Relaxed surfaces of FePt (I41/amd)

Miller indices refer to the conventional cell with roughly a = 3.8 Å, c = 7.6 Å. A slab's termination, or an adsorbate's site, needn't be the most stable one. Unless it was free, the lattice is the bulk crystal's, which may come from another functional.

A (112) slab (10 Fe and 10 Pt atoms, net moment 36.1 μB), relaxed in r2SCAN:
20
Lattice="4.7537 0 0 0 5.3304 0 0 0 23.0476" pbc="T T F"
Pt 0.018 2.615 7.127
Pt 2.395 4.048 7.127
Fe 2.447 1.412 7.195
Fe 0.07 5.251 7.195
Pt 3.241 0.013 9.347
Pt 0.864 1.32 9.347
Fe 3.249 2.668 9.261
Fe 0.872 3.995 9.261
Fe 4.142 1.343 11.524
Pt 1.765 2.674 11.524
Pt 4.142 3.989 11.524
Fe 1.765 5.32 11.524
Pt 0.29 0.013 13.7
Pt 2.667 1.32 13.7
Fe 0.281 2.668 13.786
Fe 2.658 3.995 13.786
Fe 1.083 1.412 15.852
Pt 3.512 2.615 15.921
Pt 1.136 4.048 15.921
Fe 3.46 5.251 15.852

A (101) slab (8 Fe and 8 Pt atoms, net moment 28.9 μB), relaxed in r2SCAN:
16
Lattice="3.7691 0 0 -1.8846 4.3642 0 0 0 26.9685" pbc="T T F"
Fe 1.885 1.854 7.379
Pt 0 3.533 7.96
Pt 0 0.931 8.826
Fe 1.885 2.74 9.623
Fe 1.885 0.147 10.514
Pt 0 1.928 11.358
Pt 1.885 3.707 12.217
Fe 1.885 1.12 13.069
Fe 0 2.873 13.9
Pt 0 0.286 14.751
Pt 1.885 2.065 15.61
Fe 0 3.846 16.455
Fe 0 1.253 17.346
Pt 1.885 3.062 18.143
Pt 1.885 0.46 19.008
Fe 0 2.139 19.59

A (213) slab (16 Fe and 16 Pt atoms, net moment 57.9 μB), relaxed in r2SCAN:
32
Lattice="4.7537 0 0 1.4943 8.2946 0 0 0 25.2113" pbc="T T F"
Fe 2.433 1.495 7.409
Pt 4.721 2.719 7.608
Pt 2.323 4.047 7.883
Fe 4.736 5.199 8.21
Fe 2.381 6.529 8.597
Pt 4.704 7.706 8.755
Pt 0.819 0.712 9.242
Fe 3.249 1.992 9.612
Fe 0.911 3.28 9.965
Pt 3.247 4.542 10.369
Pt 5.614 5.85 10.63
Fe 3.229 7.136 10.915
Fe 4.104 0.11 11.349
Pt 1.756 1.384 11.72
Pt 4.143 2.667 12.117
Fe 1.752 3.946 12.449
Fe 4.155 5.266 12.762
Pt 1.765 6.545 13.094
Pt 4.151 7.828 13.491
Fe 0.309 0.808 13.863
Fe 2.678 2.076 14.296
Pt 5.047 3.362 14.582
Pt 2.661 4.671 14.842
Fe 4.996 5.932 15.246
Fe 2.658 7.221 15.599
Pt 3.594 0.206 15.969
Pt 1.203 1.506 16.456
Fe 3.526 2.684 16.614
Fe 1.171 4.014 17.001
Pt 3.585 5.165 17.329
Pt 1.186 6.493 17.603
Fe 3.475 7.718 17.803

A (111) slab (18 Fe and 18 Pt atoms, net moment 65.4 μB), relaxed in r2SCAN:
36
Lattice="5.3304 0 0 -2.6652 8.3115 0 0 0 24.9489" pbc="T T F"
Fe 4.253 2.128 7.24
Pt 1.64 2.19 7.28
Fe 0.337 0.01 7.84
Pt 0.324 8.196 7.788
Pt -1.277 6.024 8.412
Fe 1.428 6.01 8.371
Pt 0.127 3.774 8.827
Fe 2.813 3.767 8.966
Fe 1.492 1.341 9.638
Pt 4.162 1.481 9.69
Pt 2.71 7.425 10.302
Fe 0.048 7.502 10.279
Fe -1.32 5.133 10.871
Pt 1.34 5.15 10.89
Fe 0.054 2.909 11.496
Pt 2.702 2.875 11.514
Pt 1.346 0.602 12.188
Fe 4.017 0.586 12.167
Pt -0.013 6.583 12.761
Fe 2.646 6.599 12.782
Pt -1.369 4.31 13.435
Fe 1.278 4.276 13.453
Pt -0.007 2.034 14.059
Fe 2.652 2.052 14.078
Pt 1.287 8.071 14.647
Fe -1.381 7.994 14.67
Pt 2.501 5.704 15.259
Fe -0.159 5.844 15.311
Fe 3.85 3.417 15.983
Pt 1.205 3.41 16.122
Pt 2.609 1.161 16.537
Fe -0.096 1.174 16.578
Fe 0.996 7.175 17.109
Pt -1.657 7.3 17.16
Pt -0.308 4.995 17.669
Fe 2.41 5.056 17.709
